Relaxed crystal structures

KNbWO6 (Cc), relaxed in r2SCAN+rVV10:
{"group": "Ia", "cell": {"a": 7.33, "b": 10.156, "c": 7.538, "beta": 89.4}, "sites": [["K", "4a", 0.29, 0.6568, 0.06], ["Nb", "4a", 0.0294, 0.0137, -0.0547], ["W", "4a", 0.3002, 0.2447, 0.2204], ["O", "4a", 0.2843, 0.9302, -0.0714], ["O", "4a", 0.2948, 0.3192, -0.0615], ["O", "4a", 0.105, 0.1331, 0.1208], ["O", "4a", 0.468, 0.1273, 0.1178], ["O", "4a", 0.1082, 0.1303, 0.7497], ["O", "4a", 0.4712, 0.126, 0.7485]]}

KMnO4 (I41/a), relaxed in r2SCAN+rVV10:
{"group": "I4_1/a", "origin": 2, "cell": {"a": 5.31, "c": 12.976}, "sites": [["K", "4a", 0, 0.25, 0.125], ["Mn", "4b", 0, 0.25, 0.625], ["O", "16f", 0.0799, 0.0172, 0.6955]]}

KMoO2(AsO4) (C2/c), relaxed in r2SCAN+rVV10:
{"group": "C2/c", "cell": {"a": 5.423, "b": 15.48, "c": 6.347, "beta": 95.27}, "sites": [["K", "4e", 0, 0.0876, 0.25], ["Mo", "4e", 0, 0.3766, 0.25], ["As", "4e", 0, 0.7137, 0.25], ["O", "8f", 0.2429, 0.4446, 0.3169], ["O", "8f", 0.9352, 0.3586, 0.5491], ["O", "8f", 0.2412, 0.2654, 0.2874]]}

KMoO2(AsO4) (P-1), relaxed in r2SCAN+rVV10:
{"group": "P-1", "cell": {"a": 5.213, "b": 8.43, "c": 6.11, "alpha": 95.31, "beta": 94.44, "gamma": 70.31}, "sites": [["K", "2i", 0.0295, 0.3456, 0.7279], ["Mo", "2i", 0.6353, 0.242, 0.2513], ["As", "2i", 0.685, 0.0584, 0.7351], ["O", "2i", 0.7264, 0.4193, 0.3021], ["O", "2i", 0.3026, 0.3234, 0.1552], ["O", "2i", 0.5853, 0.2221, 0.5632], ["O", "2i", 0.7859, 0.1637, 0.9608], ["O", "2i", 0.0528, 0.1026, 0.3528], ["O", "2i", 0.5987, 0.9843, 0.2308]]}

KVMoO6 (P-1), relaxed in r2SCAN+rVV10:
{"group": "P-1", "cell": {"a": 5.248, "b": 8.461, "c": 6.207, "alpha": 95.26, "beta": 94.63, "gamma": 70.53}, "sites": [["K", "2i", 0.036, 0.3404, 0.7284], ["Mo", "2i", 0.6298, 0.2524, 0.2519], ["V", "2i", 0.6854, 0.0632, 0.7378], ["O", "2i", 0.7384, 0.4221, 0.3099], ["O", "2i", 0.301, 0.3412, 0.156], ["O", "2i", 0.5832, 0.2203, 0.5495], ["O", "2i", 0.7785, 0.1696, 0.9715], ["O", "2i", 0.0543, 0.0973, 0.346], ["O", "2i", 0.581, 0.9961, 0.2276]]}

KCrVO6 (P-1), relaxed in r2SCAN+rVV10:
{"group": "P-1", "cell": {"a": 5.058, "b": 8.52, "c": 6.108, "alpha": 94.43, "beta": 95.59, "gamma": 69.45}, "sites": [["K", "2i", -0.0001, 0.3639, 0.7273], ["V", "2i", 0.6214, 0.2525, 0.2402], ["Cr", "2i", 0.6783, 0.073, 0.7352], ["O", "2i", 0.7091, 0.4179, 0.2907], ["O", "2i", 0.294, 0.3221, 0.1418], ["O", "2i", 0.5754, 0.217, 0.5425], ["O", "2i", 0.7834, 0.1659, 0.9609], ["O", "2i", 0.0646, 0.0887, 0.3436], ["O", "2i", 0.5892, 0.9789, 0.2238]]}

KVMoO6 (P-1), relaxed in r2SCAN+rVV10:
{"group": "P-1", "cell": {"a": 5.105, "b": 8.766, "c": 6.206, "alpha": 93.44, "beta": 95.65, "gamma": 68.48}, "sites": [["K", "2i", -0.0237, 0.3789, 0.7318], ["V", "2i", 0.6297, 0.2614, 0.2367], ["Mo", "2i", 0.6827, 0.0714, 0.7341], ["O", "2i", 0.6898, 0.4302, 0.2784], ["O", "2i", 0.3051, 0.3163, 0.1302], ["O", "2i", 0.5698, 0.2252, 0.5303], ["O", "2i", 0.7973, 0.1709, 0.9661], ["O", "2i", 0.0498, 0.1061, 0.35], ["O", "2i", 0.612, 0.973, 0.2253]]}

KCrVO6 (P-1), relaxed in r2SCAN+rVV10:
{"group": "P-1", "cell": {"a": 6.061, "b": 9.219, "c": 4.948, "alpha": 92.26, "beta": 102.2, "gamma": 68.27}, "sites": [["K", "2i", 0.0737, 0.3297, 0.7805], ["Cr", "2i", 0.6271, 0.3018, 0.2332], ["V", "2i", 0.6663, 0.046, 0.6772], ["O", "2i", 0.766, 0.4185, 0.2223], ["O", "2i", 0.3593, 0.392, 0.2878], ["O", "2i", 0.79, 0.1724, 0.504], ["O", "2i", 0.5975, 0.2125, 0.9331], ["O", "2i", 0.1312, 0.0969, 0.1353], ["O", "2i", 0.6256, 0.9589, 0.3346]]}

KCrO2(AsO4) (P-1), relaxed in r2SCAN+rVV10:
{"group": "P-1", "cell": {"a": 5.202, "b": 8.297, "c": 5.787, "alpha": 94.06, "beta": 92.21, "gamma": 69.74}, "sites": [["K", "2i", 0.0219, 0.3431, 0.7218], ["Cr", "2i", 0.628, 0.2453, 0.2422], ["As", "2i", 0.6842, 0.0525, 0.7287], ["O", "2i", 0.711, 0.4131, 0.272], ["O", "2i", 0.3162, 0.3144, 0.1594], ["O", "2i", 0.5831, 0.2282, 0.5549], ["O", "2i", 0.7838, 0.1616, 0.9614], ["O", "2i", 0.0486, 0.1137, 0.3567], ["O", "2i", 0.6077, 0.9832, 0.2338]]}

KCrVO6 (P-1), relaxed in PBEsol:
{"group": "P-1", "cell": {"a": 5.235, "b": 8.513, "c": 6.125, "alpha": 95.06, "beta": 95.4, "gamma": 71.21}, "sites": [["K", "2i", 0.027, 0.3565, 0.734], ["V", "2i", 0.6276, 0.2512, 0.2489], ["Cr", "2i", 0.6833, 0.0713, 0.7382], ["O", "2i", 0.7497, 0.4041, 0.3061], ["O", "2i", 0.3163, 0.3369, 0.1575], ["O", "2i", 0.5871, 0.2154, 0.5501], ["O", "2i", 0.7767, 0.1655, 0.9693], ["O", "2i", 0.0646, 0.0811, 0.3415], ["O", "2i", 0.5708, 0.9913, 0.2274]]}

KVMoO6 (P1), relaxed in r2SCAN+rVV10:
{"group": "P1", "cell": {"a": 5.228, "b": 8.6, "c": 6.155, "alpha": 95.15, "beta": 94.84, "gamma": 69.99}, "sites": [["K", "1a", 0.003, 0.362, 0.73], ["K", "1a", 0.9703, 0.6496, 0.2721], ["V", "1a", 0.6198, 0.264, 0.255], ["Mo", "1a", 0.6683, 0.0741, 0.7401], ["Mo", "1a", 0.3604, 0.7507, 0.7605], ["V", "1a", 0.2972, 0.9459, 0.2732], ["O", "1a", 0.7161, 0.4246, 0.3068], ["O", "1a", 0.3098, 0.3376, 0.1487], ["O", "1a", 0.5581, 0.2372, 0.5553], ["O", "1a", 0.7853, 0.1703, 0.9775], ["O", "1a", 0.039, 0.1049, 0.3613], ["O", "1a", 0.5655, 1.0011, 0.2449], ["O", "1a", 0.2683, 0.578, 0.7099], ["O", "1a", 0.6945, 0.675, 0.8586], ["O", "1a", 0.4035, 0.789, 0.4664], ["O", "1a", 0.203, 0.8392, 0.0349], ["O", "1a", 0.9303, 0.8979, 0.6501], ["O", "1a", 0.3838, 0.0213, 0.7864]]}

KCrVO6 (P-1), relaxed in r2SCAN+rVV10:
{"group": "P-1", "cell": {"a": 6.055, "b": 9.312, "c": 5.792, "alpha": 106.19, "beta": 106.17, "gamma": 66.48}, "sites": [["K", "2i", 0.1376, 0.3535, 0.673], ["V", "2i", 0.5488, 0.2932, 0.2404], ["Cr", "2i", 0.7798, 0.1081, 0.7358], ["O", "2i", 0.7138, 0.4053, 0.3108], ["O", "2i", 0.2621, 0.4036, 0.1867], ["O", "2i", 0.5931, 0.1913, 0.4892], ["O", "2i", 0.9946, 0.1762, 0.8501], ["O", "2i", 0.1071, 0.0797, 0.3444], ["O", "2i", 0.3987, 0.8455, 0.0524]]}

KVMoO6 (Cm), relaxed in PBEsol:
{"group": "Cm", "cell": {"a": 9.376, "b": 3.681, "c": 7.291, "beta": 93.73}, "sites": [["K", "2a", 0.5, 0, 0], ["V", "2a", 0.849, 0, 0.3427], ["Mo", "2a", 0.1547, 0, 0.5907], ["O", "2a", 0.0239, 0, 0.3083], ["O", "2a", 0.9806, 0, 0.6596], ["O", "2a", 0.776, 0, 0.1361], ["O", "2a", 0.2489, 0, 0.7991], ["O", "2a", 0.3224, 0, 0.4108], ["O", "2a", 0.679, 0, 0.5206]]}

KCrVO6 (P21), relaxed in r2SCAN+rVV10:
{"group": "P2_1", "cell": {"a": 7.696, "b": 5.223, "c": 6.798, "beta": 116.64}, "sites": [["K", "2a", 0.4881, 0.2, 0.6988], ["V", "2a", 0.1583, 0.1871, 1.0047], ["Cr", "2a", 0.1785, 0.6944, 0.6998], ["O", "2a", 0.6706, 0.7106, 0.7509], ["O", "2a", 0.2653, 0.9578, -0.1365], ["O", "2a", -0.0509, 0.6969, 0.5752], ["O", "2a", 0.259, 0.4374, 0.8693], ["O", "2a", 0.7324, 0.1876, 0.4727], ["O", "2a", 1.0246, 0.9008, 1.0225]]}

KVMoO6 (P21), relaxed in r2SCAN+rVV10:
{"group": "P2_1", "cell": {"a": 8.58, "b": 4.925, "c": 6.152, "beta": 111.3}, "sites": [["K", "2a", 0.5089, 0.2, 0.7216], ["V", "2a", 0.1486, 0.2011, 0.0257], ["Mo", "2a", 0.1616, 0.7135, 0.663], ["O", "2a", 0.2826, 0.1191, 0.2757], ["O", "2a", 0.2639, 1.0023, 0.8352], ["O", "2a", 1.0019, 0.8944, 0.4246], ["O", "2a", 0.2415, 0.4903, 0.9455], ["O", "2a", 0.3053, 0.6203, 0.5448], ["O", "2a", 0.0076, 0.8876, -0.0896]]}

KVMoO6 (P21), relaxed in PBEsol:
{"group": "P2_1", "cell": {"a": 8.559, "b": 4.929, "c": 6.322, "beta": 111.76}, "sites": [["K", "2a", 0.5114, 0.2, 0.7197], ["V", "2a", 0.1491, 0.2092, 0.025], ["Mo", "2a", 0.1614, 0.7269, 0.6673], ["O", "2a", 0.2863, 0.135, 0.2715], ["O", "2a", 0.264, 0.0142, 0.8413], ["O", "2a", 0.0057, 0.9183, 0.4358], ["O", "2a", 0.2358, 0.5005, 0.9395], ["O", "2a", 0.3089, 0.6368, 0.5569], ["O", "2a", 0.0081, 0.8986, 0.9159]]}
